Relaxed structures from a DFT study of these cases:
- a 2-atom Re cluster on monolayer WSe2
- a single Re adatom on monolayer WSe2
- a 3-atom Re cluster on monolayer WSe2
- a 4-atom Re cluster on monolayer WSe2
- a 5-atom Re cluster on monolayer WSe2
- a 6-atom Re cluster on monolayer WSe2

They can include metastable forms and reference structures, such as a clean host or a free molecule. Learned potentials proposed many of the starting structures, and made any amorphous part.

A slab (Re5Se32W16, net moment 1 μB), relaxed in r2SCAN+rVV10:
53
Lattice="13.1976 0 0 6.5988 11.4295 0 0 0 21.8" pbc="T T F"
Se 1.649 0.953 2.004
Se 4.966 0.962 2.009
Se 8.248 0.95 2.018
Se 11.531 0.962 2.009
Se 3.321 3.819 1.976
Se 6.606 3.809 2.018
Se 9.891 3.809 2.019
Se 13.176 3.819 1.976
Se 4.953 6.657 1.991
Se 8.248 6.673 2.016
Se 11.544 6.657 1.991
Se 14.847 6.666 1.986
Se 6.585 9.511 1.986
Se 9.912 9.511 1.985
Se 13.206 9.531 1.993
Se 16.488 9.531 1.992
W 14.847 2.92 3.625
W 9.933 11.401 3.645
W 19.761 11.401 3.644
W 4.942 2.87 3.676
W 8.248 2.851 3.69
W 11.555 2.869 3.676
W 3.299 5.713 3.654
W 6.592 5.718 3.676
W 9.906 5.718 3.676
W 13.198 5.713 3.654
W 8.249 8.599 3.658
W 11.57 8.556 3.65
W 14.847 8.565 3.657
W 18.125 8.556 3.65
W 13.202 11.42 3.674
W 16.492 11.42 3.673
Se 1.65 0.977 5.206
Se 3.285 3.821 5.334
Se 6.596 3.816 5.348
Se 9.901 3.816 5.348
Se 13.212 3.82 5.334
Se 4.936 6.666 5.333
Se 8.249 6.686 5.33
Se 11.561 6.666 5.333
Se 14.848 6.665 5.323
Se 13.207 9.507 5.334
Se 16.488 9.508 5.334
Se 8.249 0.941 5.35
Se 4.94 0.957 5.375
Se 11.557 0.956 5.376
Se 6.568 9.506 5.351
Se 9.929 9.506 5.352
Re 1.649 0.634 7.593
Re 6.794 10.126 7.721
Re 9.704 10.129 7.722
Re 4.026 0.711 7.796
Re 12.469 0.706 7.797

A slab (Re5Se32W16, net moment 1 μB), relaxed in r2SCAN+rVV10:
53
Lattice="13.1976 0 0 6.5988 11.4295 0 0 0 21.8" pbc="T T F"
Se 1.65 0.949 1.988
Se 4.939 0.952 1.993
Se 8.255 0.99 2.039
Se 11.557 0.958 1.979
Se 3.302 3.812 1.984
Se 6.631 3.8 2.032
Se 9.884 3.805 2.029
Se 13.188 3.805 2
Se 4.953 6.663 1.984
Se 8.254 6.676 1.978
Se 11.537 6.662 2
Se 14.843 6.663 1.99
Se 6.605 9.53 1.989
Se 9.896 9.528 1.987
Se 13.199 9.524 1.98
Se 16.496 9.525 1.979
W 6.575 0 3.647
W 4.951 8.573 3.644
W 14.847 8.574 3.65
W 13.196 0.006 3.659
W 4.944 2.84 3.652
W 11.545 2.822 3.666
W 1.655 2.851 3.652
W 8.265 2.875 3.719
W 3.3 5.714 3.654
W 6.623 5.749 3.653
W 9.861 5.734 3.662
W 13.195 5.713 3.66
W 8.253 8.572 3.659
W 11.545 8.579 3.652
W 9.888 11.423 3.661
W 16.537 11.423 3.652
Se 11.554 0.94 5.349
Se 1.648 0.952 5.327
Se 3.289 3.809 5.316
Se 13.207 3.802 5.316
Se 4.948 6.681 5.312
Se 8.243 6.684 5.35
Se 11.543 6.678 5.316
Se 14.848 6.669 5.318
Se 6.599 9.526 5.316
Se 9.898 9.524 5.327
Se 13.191 9.517 5.317
Se 16.508 9.512 5.314
Se 8.262 0.769 5.403
Se 4.964 0.964 5.351
Se 6.473 3.894 5.406
Se 9.974 3.852 5.396
Re 8.206 2.785 6.717
Re 6.036 1.422 7.694
Re 8.13 0.649 8.159
Re 6.568 3.418 8.653
Re 8.661 2.665 9.122

A slab (Re5Se32W16, net moment 1 μB), relaxed in PBEsol:
53
Lattice="13.0828 0 0 6.5414 11.33 0 0 0 21.6103" pbc="T T F"
Se 3.294 3.786 1.934
Se 13.06 3.786 1.934
Se 14.718 6.609 1.943
Se 6.532 9.426 1.942
Se 9.821 9.426 1.942
Se 1.635 0.947 1.968
Se 8.177 0.942 1.975
Se 4.92 0.955 1.968
Se 11.434 0.954 1.968
Se 6.548 3.776 1.977
Se 9.805 3.776 1.977
Se 4.911 6.602 1.953
Se 8.177 6.619 1.979
Se 11.442 6.602 1.953
Se 13.089 9.446 1.953
Se 16.347 9.446 1.953
W 4.899 2.845 3.644
W 11.455 2.845 3.644
W 14.718 2.9 3.592
W 6.534 5.667 3.644
W 9.82 5.667 3.644
W 13.085 5.664 3.621
W 16.351 5.664 3.62
W 8.177 8.532 3.631
W 11.464 8.488 3.621
W 14.718 8.489 3.625
W 17.972 8.488 3.621
W 9.846 11.294 3.611
W 13.087 11.32 3.64
W 16.349 11.32 3.64
W 19.59 11.294 3.611
W 8.177 2.825 3.656
Se 1.635 0.971 5.176
Se 8.177 0.931 5.323
Se 3.256 3.787 5.313
Se 6.539 3.781 5.323
Se 9.814 3.781 5.323
Se 13.098 3.786 5.313
Se 4.891 6.608 5.307
Se 8.177 6.627 5.304
Se 11.462 6.608 5.307
Se 14.718 6.606 5.3
Se 6.509 9.422 5.338
Se 9.844 9.422 5.338
Se 13.092 9.426 5.31
Se 16.344 9.426 5.31
Se 4.899 0.946 5.351
Se 11.455 0.946 5.351
Re 1.635 0.64 7.559
Re 4.01 0.739 7.737
Re 12.342 0.737 7.737
Re 6.703 10.053 7.7
Re 9.651 10.053 7.699

A slab (Re5Se32W16, net moment 1 μB), relaxed in rev-vdW-DF2:
53
Lattice="13.2181 0 0 6.609 11.4472 0 0 0 21.8338" pbc="T T F"
Se 1.652 0.956 2.003
Se 4.97 0.964 1.997
Se 8.261 0.953 2.004
Se 11.552 0.964 1.997
Se 3.326 3.826 1.962
Se 6.616 3.815 2.007
Se 9.907 3.815 2.007
Se 13.197 3.825 1.962
Se 4.962 6.669 1.983
Se 8.261 6.685 2.008
Se 11.561 6.669 1.982
Se 14.87 6.677 1.971
Se 6.599 9.524 1.972
Se 9.924 9.524 1.972
Se 13.225 9.544 1.981
Se 16.516 9.544 1.981
W 14.87 2.935 3.63
W 4.949 2.875 3.681
W 8.261 2.854 3.694
W 11.574 2.875 3.681
W 6.601 5.726 3.682
W 9.921 5.726 3.682
W 13.222 5.722 3.658
W 16.519 5.722 3.658
W 8.261 8.617 3.668
W 11.584 8.574 3.657
W 14.87 8.576 3.661
W 18.157 8.574 3.657
W 9.952 11.409 3.652
W 13.223 11.438 3.676
W 16.518 11.438 3.676
W 19.788 11.409 3.652
Se 1.652 0.98 5.22
Se 14.87 6.675 5.347
Se 8.261 0.941 5.37
Se 4.952 0.958 5.397
Se 11.571 0.958 5.397
Se 3.29 3.828 5.358
Se 6.606 3.82 5.37
Se 9.916 3.82 5.37
Se 13.232 3.828 5.358
Se 4.941 6.675 5.353
Se 8.261 6.694 5.352
Se 11.581 6.675 5.353
Se 6.576 9.517 5.383
Se 9.947 9.517 5.382
Se 13.229 9.524 5.354
Se 16.512 9.524 5.354
Re 1.652 0.629 7.627
Re 4.037 0.731 7.834
Re 12.485 0.731 7.834
Re 9.752 10.149 7.777
Re 6.773 10.15 7.777

A slab (Re5Se32W16, net moment 1 μB), relaxed in PBEsol:
53
Lattice="13.0828 0 0 6.5414 11.33 0 0 0 21.6103" pbc="T T F"
Se 1.635 0.938 1.944
Se 11.452 0.947 1.94
Se 3.276 3.779 1.94
Se 4.912 6.604 1.942
Se 8.18 6.615 1.938
Se 14.715 6.609 1.948
Se 6.549 9.447 1.947
Se 9.808 9.446 1.944
Se 13.087 9.444 1.94
Se 16.351 9.447 1.941
Se 4.896 0.941 1.953
Se 8.185 0.987 2.004
Se 6.581 3.764 1.997
Se 9.795 3.768 1.991
Se 13.072 3.771 1.958
Se 11.437 6.605 1.957
W 6.522 0.003 3.617
W 13.081 0.005 3.626
W 1.642 2.824 3.615
W 4.903 2.817 3.618
W 11.445 2.796 3.633
W 3.273 5.665 3.618
W 6.562 5.696 3.625
W 9.777 5.684 3.63
W 13.081 5.665 3.624
W 4.909 8.499 3.609
W 8.18 8.496 3.625
W 11.444 8.508 3.617
W 14.718 8.5 3.619
W 9.799 11.323 3.628
W 16.39 11.327 3.627
W 8.194 2.849 3.697
Se 1.632 0.945 5.3
Se 11.455 0.933 5.328
Se 4.92 0.955 5.324
Se 3.261 3.776 5.289
Se 13.097 3.769 5.288
Se 4.902 6.625 5.288
Se 8.171 6.623 5.326
Se 11.446 6.623 5.288
Se 14.72 6.61 5.292
Se 6.541 9.442 5.29
Se 9.811 9.44 5.301
Se 13.075 9.435 5.293
Se 16.367 9.426 5.291
Se 8.186 0.75 5.398
Se 9.903 3.829 5.369
Se 6.395 3.868 5.396
Re 8.133 2.781 6.683
Re 5.938 1.467 7.626
Re 8.007 0.717 8.229
Re 6.431 3.514 8.508
Re 8.505 2.78 9.104

A slab (Re5Se32W16, net moment 1 μB), relaxed in rev-vdW-DF2:
53
Lattice="13.2181 0 0 6.609 11.4472 0 0 0 21.8338" pbc="T T F"
Se 1.653 0.948 1.977
Se 4.944 0.948 1.979
Se 8.268 0.995 2.028
Se 11.576 0.954 1.966
Se 3.308 3.817 1.972
Se 6.647 3.801 2.026
Se 9.897 3.807 2.02
Se 13.21 3.811 1.989
Se 4.96 6.673 1.971
Se 8.266 6.686 1.966
Se 11.557 6.674 1.989
Se 14.867 6.676 1.98
Se 6.617 9.544 1.979
Se 9.909 9.544 1.977
Se 13.222 9.541 1.97
Se 16.52 9.542 1.969
W 4.959 8.587 3.648
W 6.585 0.004 3.652
W 13.217 0.005 3.666
W 4.951 2.841 3.654
W 11.564 2.823 3.667
W 1.658 2.853 3.657
W 8.281 2.876 3.735
W 3.307 5.723 3.658
W 9.878 5.742 3.667
W 13.216 5.723 3.664
W 6.631 5.757 3.658
W 8.265 8.583 3.665
W 11.562 8.595 3.656
W 14.871 8.588 3.658
W 9.902 11.44 3.669
W 16.564 11.445 3.657
Se 3.296 3.813 5.337
Se 13.227 3.806 5.336
Se 4.955 6.693 5.335
Se 11.562 6.691 5.336
Se 14.872 6.678 5.341
Se 6.609 9.539 5.338
Se 9.912 9.537 5.35
Se 13.21 9.534 5.337
Se 16.536 9.528 5.335
Se 8.271 0.777 5.425
Se 11.572 0.943 5.373
Se 1.65 0.953 5.35
Se 4.974 0.965 5.374
Se 6.466 3.909 5.433
Se 10.003 3.866 5.419
Se 8.255 6.689 5.373
Re 8.213 2.82 6.753
Re 6 1.518 7.736
Re 8.078 0.81 8.41
Re 6.471 3.615 8.539
Re 8.566 2.923 9.184

A slab (Re6Se32W16, net moment 4 μB), relaxed in r2SCAN+rVV10:
54
Lattice="13.1976 0 0 6.5988 11.4295 0 0 0 21.8" pbc="T T F"
Se 8.248 0.945 2.007
Se 1.656 0.956 2.008
Se 4.98 0.958 1.971
Se 11.519 0.959 1.969
Se 3.319 3.833 1.973
Se 6.591 3.806 2.03
Se 9.906 3.806 2.028
Se 13.174 3.835 1.969
Se 4.944 6.671 2.007
Se 8.248 6.676 2.029
Se 11.555 6.671 2.004
Se 14.847 6.674 1.993
Se 6.59 9.497 1.97
Se 9.908 9.491 1.968
Se 13.203 9.522 1.993
Se 16.492 9.521 1.994
W 14.84 3.001 3.626
W 10.022 11.351 3.624
W 19.678 11.362 3.624
W 4.912 2.835 3.671
W 8.248 2.842 3.678
W 11.581 2.836 3.672
W 6.585 5.722 3.68
W 9.912 5.723 3.678
W 13.21 5.724 3.666
W 16.48 5.725 3.666
W 8.248 8.611 3.672
W 11.561 8.578 3.665
W 14.845 8.57 3.662
W 18.133 8.58 3.666
W 13.197 11.411 3.667
W 16.498 11.414 3.666
Se 1.655 0.953 4.992
Se 8.25 0.938 5.334
Se 6.591 3.804 5.327
Se 9.903 3.807 5.329
Se 4.936 6.676 5.335
Se 8.249 6.674 5.33
Se 11.559 6.675 5.339
Se 14.846 6.682 5.346
Se 13.21 9.516 5.345
Se 16.484 9.517 5.34
Se 4.989 0.943 5.399
Se 11.514 0.94 5.398
Se 3.312 3.85 5.399
Se 13.186 3.849 5.399
Se 6.572 9.502 5.398
Se 9.928 9.495 5.399
Re 0.351 0.205 6.994
Re 2.961 0.205 6.986
Re 1.655 2.466 6.978
Re 2.885 1.674 8.906
Re 13.637 1.675 8.914
Re 8.26 10.987 8.921

A slab (Re6Se32W16, net moment 2 μB), relaxed in r2SCAN+rVV10:
54
Lattice="13.1976 0 0 6.5988 11.4295 0 0 0 21.8" pbc="T T F"
Se 1.65 0.953 2.003
Se 4.946 0.956 1.994
Se 8.25 0.959 2.012
Se 11.553 0.955 1.991
Se 3.301 3.81 2.005
Se 6.594 3.813 1.995
Se 9.904 3.814 1.995
Se 13.198 3.811 2.004
Se 4.951 6.663 1.995
Se 8.249 6.667 2
Se 11.547 6.661 1.994
Se 14.847 6.663 1.993
Se 6.605 9.527 1.995
Se 9.893 9.526 1.994
Se 13.192 9.522 2.013
Se 16.504 9.522 2.012
W 6.585 0.007 3.663
W 9.912 0.007 3.662
W 13.192 0 3.664
W 1.649 2.857 3.666
W 4.95 2.855 3.667
W 8.247 2.884 3.658
W 11.545 2.853 3.664
W 6.595 5.712 3.663
W 9.9 5.713 3.664
W 13.198 5.718 3.665
W 16.496 5.717 3.665
W 4.971 8.558 3.659
W 8.248 8.574 3.663
W 11.523 8.557 3.659
W 14.847 8.557 3.663
W 9.901 11.428 3.664
Se 1.65 0.952 5.329
Se 4.946 0.953 5.332
Se 8.249 0.977 5.329
Se 11.551 0.954 5.333
Se 3.299 3.811 5.331
Se 6.597 3.814 5.335
Se 9.9 3.814 5.332
Se 13.197 3.81 5.33
Se 4.951 6.662 5.334
Se 8.247 6.667 5.328
Se 11.546 6.663 5.334
Se 14.848 6.664 5.332
Se 6.604 9.524 5.332
Se 9.894 9.525 5.333
Se 13.176 9.512 5.329
Se 16.518 9.513 5.33
Re 8.251 0.453 7.827
Re 13.635 9.777 7.827
Re 16.066 9.777 7.829
Re 14.85 9.092 9.822
Re 13.647 11.175 9.82
Re 16.055 11.177 9.821

A slab (Re6Se32W16, net moment 2 μB), relaxed in r2SCAN+rVV10:
54
Lattice="13.1976 0 0 6.5988 11.4295 0 0 0 21.8" pbc="T T F"
Se 1.654 0.959 2.024
Se 4.937 0.955 2.022
Se 8.225 0.967 1.995
Se 11.581 0.983 1.973
Se 3.298 3.796 2.012
Se 6.594 3.797 1.988
Se 9.904 3.814 1.998
Se 13.208 3.82 2.02
Se 4.955 6.627 1.973
Se 14.848 6.649 1.984
Se 8.266 6.669 1.995
Se 11.553 6.652 1.995
Se 6.61 9.53 2.004
Se 9.882 9.528 2.004
Se 13.162 9.537 1.997
Se 16.503 9.541 1.975
W 9.92 0.072 3.618
W 6.626 5.693 3.644
W 4.967 8.525 3.615
W 14.815 8.554 3.616
W 6.59 0.005 3.683
W 13.191 0.012 3.672
W 1.652 2.863 3.69
W 4.956 2.863 3.682
W 8.241 2.871 3.655
W 11.551 2.862 3.669
W 9.906 5.711 3.668
W 13.202 5.733 3.677
W 16.492 5.708 3.663
W 8.25 8.564 3.673
W 11.514 8.55 3.657
W 9.893 11.422 3.69
Se 16.511 9.557 5.145
Se 11.549 0.967 5.339
Se 6.61 3.813 5.341
Se 9.896 3.81 5.334
Se 13.193 3.825 5.345
Se 4.967 6.626 5.317
Se 8.254 6.652 5.335
Se 9.891 9.511 5.349
Se 13.158 9.507 5.318
Se 8.265 0.936 5.374
Se 1.643 0.952 5.351
Se 4.945 0.955 5.355
Se 3.304 3.822 5.351
Se 11.545 6.662 5.35
Se 14.872 6.695 5.399
Se 6.573 9.51 5.369
Re 16.575 9.606 7.604
Re 4.598 7.035 7.716
Re 15.412 7.593 7.652
Re 5.646 9.039 7.713
Re 13.74 9.373 7.685
Re 14.933 11.288 7.685

A slab (Re6Se32W16), relaxed in r2SCAN+rVV10:
54
Lattice="13.1976 0 0 6.5988 11.4295 0 0 0 21.8" pbc="T T F"
Se 8.249 0.948 2.005
Se 1.649 0.952 2.02
Se 4.975 0.96 1.97
Se 11.521 0.96 1.97
Se 3.319 3.828 1.971
Se 6.591 3.805 2.027
Se 9.905 3.806 2.027
Se 13.178 3.828 1.97
Se 4.945 6.67 2.005
Se 8.249 6.675 2.027
Se 11.552 6.67 2.005
Se 14.847 6.674 1.986
Se 6.592 9.498 1.97
Se 9.905 9.498 1.97
Se 13.203 9.521 1.986
Se 16.491 9.521 1.987
W 14.847 3.002 3.633
W 10.024 11.357 3.632
W 19.67 11.357 3.632
W 4.915 2.837 3.674
W 8.248 2.843 3.68
W 11.582 2.837 3.673
W 6.586 5.722 3.68
W 9.911 5.722 3.681
W 13.216 5.724 3.661
W 16.479 5.724 3.661
W 8.249 8.611 3.673
W 11.565 8.583 3.662
W 14.847 8.572 3.658
W 18.13 8.582 3.661
W 13.197 11.41 3.66
W 16.498 11.41 3.661
Se 1.649 0.951 4.984
Se 8.248 0.933 5.332
Se 6.595 3.808 5.333
Se 9.903 3.807 5.333
Se 4.932 6.677 5.332
Se 8.248 6.673 5.333
Se 11.565 6.677 5.332
Se 14.847 6.684 5.341
Se 13.213 9.517 5.341
Se 16.482 9.516 5.341
Se 4.998 0.948 5.404
Se 11.5 0.949 5.404
Se 3.32 3.854 5.404
Se 13.177 3.853 5.404
Se 6.572 9.485 5.404
Se 9.925 9.485 5.404
Re 0.346 0.2 6.974
Re 2.955 0.201 6.974
Re 1.65 2.46 6.971
Re 2.875 1.663 8.901
Re 13.624 1.662 8.902
Re 8.249 10.973 8.904

A slab (Re6Se32W16, net moment 2 μB), relaxed in r2SCAN+rVV10:
54
Lattice="13.1976 0 0 6.5988 11.4295 0 0 0 21.8" pbc="T T F"
Se 1.636 0.945 1.996
Se 4.957 0.951 2.012
Se 8.253 0.955 1.997
Se 11.542 0.955 1.993
Se 3.301 3.816 2.015
Se 6.606 3.814 1.994
Se 9.899 3.809 2.004
Se 13.195 3.811 1.993
Se 4.953 6.669 1.997
Se 8.248 6.668 2.003
Se 11.547 6.668 2.002
Se 14.842 6.672 1.994
Se 6.598 9.518 1.993
Se 9.898 9.523 1.994
Se 13.199 9.518 1.993
Se 16.496 9.524 2
W 9.899 0.001 3.664
W 14.836 2.849 3.658
W 4.969 2.866 3.666
W 8.246 2.859 3.668
W 11.551 2.855 3.666
W 6.599 5.712 3.668
W 9.899 5.715 3.667
W 13.199 5.714 3.663
W 16.494 5.744 3.66
W 4.951 8.572 3.663
W 8.247 8.576 3.665
W 11.549 8.575 3.664
W 14.845 8.571 3.665
W 9.887 11.428 3.656
W 13.221 11.412 3.66
W 19.775 11.416 3.658
Se 1.623 0.937 5.334
Se 4.967 0.94 5.324
Se 8.253 0.951 5.334
Se 11.546 0.951 5.336
Se 3.297 3.829 5.32
Se 6.606 3.814 5.339
Se 9.902 3.809 5.332
Se 13.199 3.808 5.331
Se 4.951 6.673 5.333
Se 8.25 6.671 5.332
Se 11.549 6.668 5.331
Se 14.842 6.672 5.335
Se 6.596 9.523 5.336
Se 9.897 9.529 5.329
Se 13.199 9.519 5.336
Se 16.498 9.525 5.33
Re 2.046 1.167 7.842
Re 4.505 1.196 7.816
Re 3.278 3.285 7.816
Re 3.305 0.494 9.807
Re 2.08 2.59 9.808
Re 4.479 2.586 9.808

A slab (Re6Se32W16, net moment 2 μB), relaxed in PBEsol:
54
Lattice="13.0828 0 0 6.5414 11.33 0 0 0 21.6103" pbc="T T F"
Se 11.484 0.97 1.931
Se 6.535 3.765 1.947
Se 4.905 6.573 1.943
Se 11.45 6.591 1.946
Se 14.721 6.593 1.939
Se 16.358 9.455 1.947
Se 4.896 0.949 1.983
Se 1.641 0.952 1.984
Se 8.15 0.957 1.954
Se 3.27 3.771 1.98
Se 9.816 3.777 1.954
Se 13.094 3.785 1.978
Se 8.19 6.609 1.951
Se 6.551 9.448 1.962
Se 9.798 9.448 1.957
Se 13.051 9.454 1.954
W 13.077 0.009 3.643
W 9.833 0.073 3.587
W 8.169 2.845 3.623
W 11.448 2.834 3.635
W 6.564 5.643 3.613
W 9.818 5.659 3.631
W 13.086 5.687 3.636
W 16.34 5.672 3.643
W 4.93 8.457 3.594
W 8.181 8.491 3.634
W 11.416 8.471 3.616
W 14.682 8.473 3.59
W 6.533 0.002 3.652
W 1.638 2.839 3.659
W 4.917 2.84 3.653
W 9.809 11.321 3.656
Se 16.361 9.479 5.13
Se 1.63 0.943 5.326
Se 4.902 0.946 5.331
Se 8.195 0.927 5.349
Se 11.447 0.955 5.319
Se 3.274 3.791 5.33
Se 6.556 3.782 5.319
Se 9.81 3.777 5.307
Se 13.074 3.795 5.315
Se 4.928 6.571 5.306
Se 8.183 6.595 5.304
Se 11.443 6.603 5.32
Se 6.532 9.427 5.348
Se 9.81 9.424 5.318
Se 13.042 9.417 5.292
Se 14.735 6.639 5.385
Re 15.28 7.591 7.63
Re 16.449 9.588 7.58
Re 14.761 11.196 7.649
Re 4.594 7.035 7.684
Re 5.646 9.015 7.681
Re 13.562 9.275 7.678

A slab (Re6Se32W16, net moment 2 μB), relaxed in rev-vdW-DF2:
54
Lattice="13.2181 0 0 6.609 11.4472 0 0 0 21.8338" pbc="T T F"
Se 1.657 0.961 2.014
Se 4.948 0.958 2.014
Se 8.237 0.965 1.983
Se 11.6 0.978 1.961
Se 3.304 3.812 2.011
Se 6.602 3.804 1.975
Se 9.918 3.816 1.98
Se 13.23 3.825 2.005
Se 4.956 6.644 1.973
Se 8.273 6.676 1.978
Se 11.569 6.661 1.973
Se 14.874 6.663 1.968
Se 6.617 9.545 1.992
Se 9.9 9.545 1.985
Se 13.188 9.55 1.985
Se 16.527 9.554 1.981
W 9.933 0.08 3.63
W 6.632 5.699 3.649
W 4.985 8.541 3.636
W 14.831 8.558 3.631
W 6.602 0.003 3.691
W 13.211 0.009 3.681
W 4.968 2.87 3.69
W 8.255 2.875 3.657
W 11.567 2.865 3.669
W 14.872 2.868 3.696
W 9.921 5.718 3.664
W 13.221 5.746 3.671
W 16.51 5.731 3.682
W 8.266 8.579 3.669
W 11.533 8.559 3.653
W 9.911 11.437 3.694
Se 16.53 9.575 5.17
Se 8.27 6.662 5.348
Se 13.174 9.515 5.34
Se 8.276 0.941 5.397
Se 1.648 0.953 5.373
Se 4.952 0.956 5.377
Se 11.569 0.971 5.366
Se 3.307 3.828 5.376
Se 6.625 3.819 5.365
Se 9.912 3.817 5.351
Se 13.21 3.835 5.36
Se 4.98 6.636 5.355
Se 11.559 6.669 5.365
Se 14.885 6.706 5.436
Se 6.603 9.524 5.394
Se 9.91 9.521 5.365
Re 16.612 9.677 7.647
Re 15.433 7.675 7.704
Re 14.92 11.294 7.744
Re 4.636 7.114 7.767
Re 5.684 9.106 7.775
Re 13.704 9.371 7.76

A slab (Re6Se32W16, net moment 1.4 μB), relaxed in PBEsol:
54
Lattice="13.0828 0 0 6.5414 11.33 0 0 0 21.6103" pbc="T T F"
Se 4.932 0.956 1.914
Se 11.422 0.956 1.914
Se 3.294 3.793 1.915
Se 13.06 3.793 1.915
Se 14.718 6.613 1.949
Se 6.539 9.414 1.915
Se 9.814 9.414 1.915
Se 13.086 9.44 1.949
Se 16.35 9.44 1.949
Se 1.635 0.944 2.002
Se 8.177 0.932 1.969
Se 6.527 3.768 1.989
Se 9.827 3.768 1.989
Se 4.895 6.615 1.969
Se 8.177 6.626 1.989
Se 11.458 6.615 1.969
W 4.855 2.802 3.642
W 8.177 2.815 3.642
W 11.499 2.802 3.643
W 14.718 3.015 3.603
W 6.526 5.674 3.643
W 9.827 5.674 3.642
W 13.106 5.658 3.632
W 16.33 5.658 3.632
W 11.453 8.521 3.632
W 14.718 8.497 3.627
W 17.983 8.521 3.632
W 8.177 8.557 3.643
W 9.971 11.239 3.603
W 19.465 11.239 3.603
W 13.064 11.313 3.632
W 16.372 11.313 3.632
Se 1.635 0.944 4.916
Se 8.177 0.92 5.301
Se 6.532 3.771 5.297
Se 9.821 3.771 5.297
Se 4.886 6.621 5.301
Se 8.177 6.62 5.297
Se 11.468 6.621 5.301
Se 14.718 6.624 5.32
Se 13.096 9.434 5.32
Se 16.34 9.434 5.32
Se 4.959 0.94 5.401
Se 11.394 0.94 5.401
Se 3.294 3.824 5.401
Se 13.06 3.824 5.401
Se 6.511 9.398 5.401
Se 9.842 9.398 5.401
Re 0.334 0.193 6.911
Re 2.937 0.193 6.912
Re 1.636 2.447 6.911
Re 2.854 1.649 8.847
Re 13.5 1.649 8.847
Re 8.177 10.868 8.848

A slab (Re6Se32W16, net moment 1.3 μB), relaxed in rev-vdW-DF2:
54
Lattice="13.2181 0 0 6.609 11.4472 0 0 0 21.8338" pbc="T T F"
Se 4.984 0.963 1.944
Se 11.539 0.964 1.944
Se 3.326 3.834 1.945
Se 13.196 3.834 1.945
Se 6.604 9.511 1.945
Se 9.919 9.511 1.944
Se 8.261 0.942 2
Se 1.652 0.954 2.021
Se 6.596 3.808 2.02
Se 9.927 3.808 2.02
Se 4.947 6.683 2
Se 8.261 6.693 2.02
Se 11.576 6.683 1.999
Se 14.87 6.682 1.979
Se 13.223 9.537 1.979
Se 16.518 9.537 1.979
W 14.87 3.039 3.637
W 10.068 11.359 3.637
W 19.673 11.359 3.637
W 4.905 2.831 3.678
W 8.261 2.845 3.683
W 11.618 2.831 3.678
W 6.594 5.732 3.683
W 9.928 5.732 3.683
W 13.24 5.718 3.67
W 16.5 5.718 3.67
W 8.261 8.646 3.679
W 11.572 8.607 3.67
W 14.87 8.585 3.667
W 18.168 8.607 3.67
W 13.202 11.43 3.67
W 16.539 11.43 3.67
Se 1.652 0.953 4.974
Se 8.261 0.931 5.35
Se 6.598 3.809 5.346
Se 9.925 3.809 5.346
Se 4.937 6.689 5.35
Se 8.262 6.691 5.346
Se 11.585 6.689 5.35
Se 5.004 0.949 5.442
Se 11.519 0.948 5.442
Se 3.323 3.859 5.441
Se 13.199 3.859 5.442
Se 14.87 6.692 5.367
Se 6.581 9.502 5.441
Se 9.942 9.502 5.442
Se 13.23 9.532 5.367
Se 16.51 9.532 5.366
Re 0.346 0.2 7.01
Re 2.959 0.2 7.01
Re 1.652 2.463 7.008
Re 2.882 1.665 8.947
Re 13.641 1.665 8.947
Re 8.261 10.983 8.948
